Relaxed surfaces of MoPd8 (I4/mmm)

Miller indices refer to the conventional cell with roughly a = 8.4 Å, c = 3.9 Å. A slab's termination, or an adsorbate's site, needn't be the most stable one. Unless it was free, the lattice is the bulk crystal's, which may come from another functional.

A (110) slab (3 Mo and 24 Pd atoms), relaxed in r2SCAN:
27
Lattice="3.914 0 0 1.957 5.8457 0 0 0 30.1078" pbc="T T F"
Pd 1.957 0 7.31
Pd 3.914 1.919 7.351
Pd 1.957 3.926 7.351
Mo 0 0 9.176
Pd 1.957 1.901 9.216
Pd 3.914 3.945 9.216
Pd 1.957 0 11.101
Pd 3.914 1.917 11.133
Pd 1.957 3.929 11.133
Pd 1.957 1.916 13.137
Pd 3.914 3.93 13.137
Pd 0 0 13.158
Mo 1.957 0 15.054
Pd 3.914 1.898 15.054
Pd 1.957 3.948 15.054
Pd 0 0 16.95
Pd 1.957 1.916 16.971
Pd 3.914 3.93 16.971
Pd 1.957 0 19.007
Pd 3.914 1.917 18.975
Pd 1.957 3.929 18.975
Mo 0 0 20.932
Pd 1.957 1.901 20.891
Pd 3.914 3.945 20.891
Pd 1.957 0 22.798
Pd 3.914 1.919 22.756
Pd 1.957 3.926 22.756

A (301) slab (5 Mo and 40 Pd atoms), relaxed in r2SCAN:
45
Lattice="8.2671 0 0 4.1336 7.1801 0 0 0 23.6633" pbc="T T F"
Pd 1.451 0.777 7.323
Pd 6.816 0.777 7.323
Pd 2.803 3.132 7.299
Pd 5.464 3.132 7.299
Pd 8.267 3.159 7.349
Pd 4.134 5.528 7.321
Pd 6.918 5.615 7.279
Pd 9.616 5.615 7.279
Mo 4.134 0.715 7.587
Mo 4.134 4.008 9.483
Pd 2.782 1.622 9.567
Pd 5.485 1.622 9.567
Pd 8.267 1.568 9.633
Pd 6.836 3.976 9.566
Pd 9.698 3.976 9.566
Pd 5.479 6.345 9.59
Pd 11.055 6.345 9.59
Pd 8.267 6.375 9.586
Mo 0 0 11.832
Pd 2.698 0 11.832
Pd 5.569 0 11.832
Pd 4.134 2.425 11.794
Pd 2.795 4.806 11.782
Pd 5.472 4.806 11.782
Pd 6.929 2.375 11.881
Pd 9.605 2.375 11.881
Pd 8.267 4.755 11.869
Pd 4.134 5.612 14.03
Pd 1.346 0.835 14.073
Pd 4.134 0.805 14.077
Pd 6.921 0.835 14.073
Pd 2.703 3.204 14.097
Pd 5.564 3.204 14.097
Pd 6.916 5.558 14.096
Pd 9.618 5.558 14.096
Mo 8.267 3.173 14.181
Mo 8.267 6.465 16.077
Pd 8.267 1.652 16.343
Pd 4.134 4.021 16.315
Pd 5.585 6.403 16.34
Pd 10.95 6.403 16.34
Pd 2.785 1.565 16.384
Pd 5.482 1.565 16.384
Pd 6.936 4.048 16.364
Pd 9.598 4.048 16.364

A (411) slab (6 Mo and 48 Pd atoms), relaxed in r2SCAN:
54
Lattice="8.285 0 0 1.3511 9.0465 0 0 0 24.6738" pbc="T T F"
Pd 6.906 2.169 7.349
Pd 1.334 2.122 7.365
Pd 4.169 2.168 7.388
Pd 6.949 8.971 7.841
Pd 4.082 8.961 7.859
Mo 0.039 0.002 8.167
Pd 2.7 6.755 8.407
Pd 5.516 6.726 8.494
Pd 8.308 6.762 8.457
Pd 1.384 4.425 9.031
Pd 4.124 4.395 9.02
Pd 6.863 4.393 9.029
Mo 5.494 2.112 9.592
Pd 2.77 2.142 9.695
Pd 8.229 2.122 9.678
Pd 5.523 8.882 10.237
Pd 8.229 8.871 10.246
Pd 2.728 8.831 10.269
Pd 1.366 6.473 10.887
Pd 4.092 6.453 10.854
Pd 6.889 6.513 10.921
Mo 2.744 4.212 11.42
Pd 5.465 4.166 11.383
Pd 8.304 4.239 11.459
Pd 1.388 1.943 12.035
Pd 4.128 1.931 11.99
Pd 6.857 1.91 12.017
Pd 1.314 8.595 12.639
Pd 4.13 8.628 12.657
Pd 6.859 8.607 12.684
Pd 2.683 6.3 13.215
Mo 8.243 6.326 13.254
Pd 5.522 6.372 13.291
Pd 4.098 4.025 13.752
Pd 1.336 4.065 13.786
Pd 6.895 4.085 13.82
Pd 2.758 1.667 14.428
Pd 5.464 1.656 14.437
Pd 8.259 1.707 14.405
Pd 2.758 8.416 14.995
Pd 8.217 8.396 14.979
Mo 5.494 8.427 15.082
Pd 1.319 6.113 15.643
Pd 4.124 6.145 15.644
Pd 6.863 6.143 15.654
Pd 2.679 3.776 16.217
Pd 5.471 3.812 16.179
Pd 8.287 3.784 16.267
Mo 1.312 1.489 16.506
Pd 4.038 1.567 16.833
Pd 6.905 1.577 16.815
Pd 1.369 8.416 17.309
Pd 4.081 8.369 17.325
Pd 6.818 8.37 17.286

A (100) slab (3 Mo and 24 Pd atoms), relaxed in r2SCAN:
27
Lattice="3.914 0 0 0 8.2671 0 0 0 25.6888" pbc="T T F"
Pd 0 0 7.438
Pd 0 2.816 7.394
Pd 0 5.451 7.394
Pd 1.957 1.432 8.692
Mo 1.957 4.134 8.713
Pd 1.957 6.835 8.692
Pd 0 0 10.14
Pd 0 2.782 10.062
Pd 0 5.485 10.062
Pd 1.957 4.134 11.402
Pd 1.957 1.34 11.511
Pd 1.957 6.927 11.511
Mo 0 0 12.844
Pd 0 2.721 12.844
Pd 0 5.546 12.844
Pd 1.957 1.34 14.178
Pd 1.957 6.927 14.178
Pd 1.957 4.134 14.287
Pd 0 0 15.549
Pd 0 2.782 15.627
Pd 0 5.485 15.627
Pd 1.957 1.432 16.997
Mo 1.957 4.134 16.976
Pd 1.957 6.835 16.997
Pd 0 0 18.251
Pd 0 2.816 18.294
Pd 0 5.451 18.294
